Relaxed structures: Cmc21 BaMgF4(010) on F-43m AlAs(110)

1 cell of BaMgF4(010) on 1 of AlAs(110), with [100] along [1-10]; the film is strained by −1.7% and −2.5% in the plane and +1.7% along its normal. The learned potential PET-MAD placed the film on the substrate, for up to three pairs of terminations. DFT then relaxed up to 6 Å on each side of the interface, with the rest of the substrate held and the rest of the film rigid, and the same atoms of each slab alone.

The interface (9 Al, 9 As, 6 Ba, 24 F and 6 Mg atoms), relaxed in r2SCAN+rVV10:
54
Lattice="4.0073 0 0 0 5.6672 0 0 0 51.84" pbc="T T F"
As 2 4.08 6.774
Al 4.004 5.238 7.453
Al 2.004 2.849 8.896
As 4.007 1.425 9.009
As 2.005 4.222 10.972
Al 0.002 5.653 11.012
As 0 1.417 12.995
Al 2.004 2.834 12.995
Al 0 0 14.998
As 2.004 4.25 14.998
As 0 1.417 17.002
Al 2.004 2.834 17.002
Al 0 0.006 19.02
As 2.004 4.254 18.988
As 0.001 1.431 21.046
Al 2.005 2.854 20.993
Al 0.001 5.468 22.882
As 2.004 4.157 23.025
F 0.001 0.583 24.607
Ba 2.004 2.194 25.583
F 0.001 3.597 25.607
Mg 0.001 5.228 26.504
F 2.005 5.307 26.556
F 0.001 1.336 27.337
F 0.001 4.245 28.177
F 2.005 2.422 28.884
Mg 0.001 2.427 28.996
Ba 2.005 5.083 29.909
F 0.001 0.953 30.249
F 0.001 3.58 30.606
F 2.006 0.747 32.171
F 2.005 3.788 32.528
Ba 0.002 2.26 32.899
Mg 2.006 5.263 33.746
F 0.002 5.275 33.856
F 2.005 1.327 34.685
F 2.006 4.162 35.336
F 0.002 2.441 36.166
Mg 2.006 2.43 36.274
Ba 0.001 5.093 37.12
F 2.005 0.953 37.492
F 2.005 3.58 37.849
F 0.002 0.747 39.415
F 0.001 3.788 39.771
Ba 2.005 2.26 40.143
Mg 0.003 5.257 40.985
F 2.005 5.267 41.109
F 0.001 1.277 41.993
F 0.002 4.077 42.517
F 2.004 2.404 43.46
Mg 0.001 2.406 43.623
Ba 2.002 5.104 44.201
F 0 0.878 44.759
F 0.001 3.693 45.067

The strained slab of Cmc21 BaMgF4(010) alone (6 Ba, 24 F and 6 Mg atoms), relaxed in r2SCAN+rVV10:
36
Lattice="4.0073 0 0 0 5.6672 0 0 0 33.6" pbc="T T F"
F 0.001 0.861 6.749
F 0.001 3.706 7.043
Ba 2.004 2.265 7.616
Mg 0.001 5.232 8.178
F 2.005 5.228 8.355
F 0.001 1.22 9.305
F 0.001 4.093 9.809
F 2.005 2.422 10.696
Mg 0.002 2.411 10.827
Ba 2.005 5.091 11.634
F 0.001 0.941 12.038
F 0.002 3.567 12.395
F 2.006 0.734 13.96
F 2.005 3.775 14.316
Ba 0.002 2.247 14.688
Mg 2.007 5.251 15.535
F 0.002 5.263 15.645
F 2.005 1.315 16.474
F 2.006 4.15 17.125
F 0.002 2.429 17.954
Mg 2.006 2.418 18.063
Ba 0.002 5.081 18.909
F 2.005 0.941 19.281
F 2.005 3.567 19.638
F 0.002 0.734 21.203
F 0.001 3.775 21.56
Ba 2.006 2.247 21.931
Mg 0.003 5.245 22.774
F 2.006 5.255 22.898
F 0.001 1.265 23.781
F 0.002 4.065 24.306
F 2.004 2.392 25.249
Mg 0.002 2.394 25.411
Ba 2.002 5.092 25.99
F 0.001 0.866 26.548
F 0.001 3.681 26.855
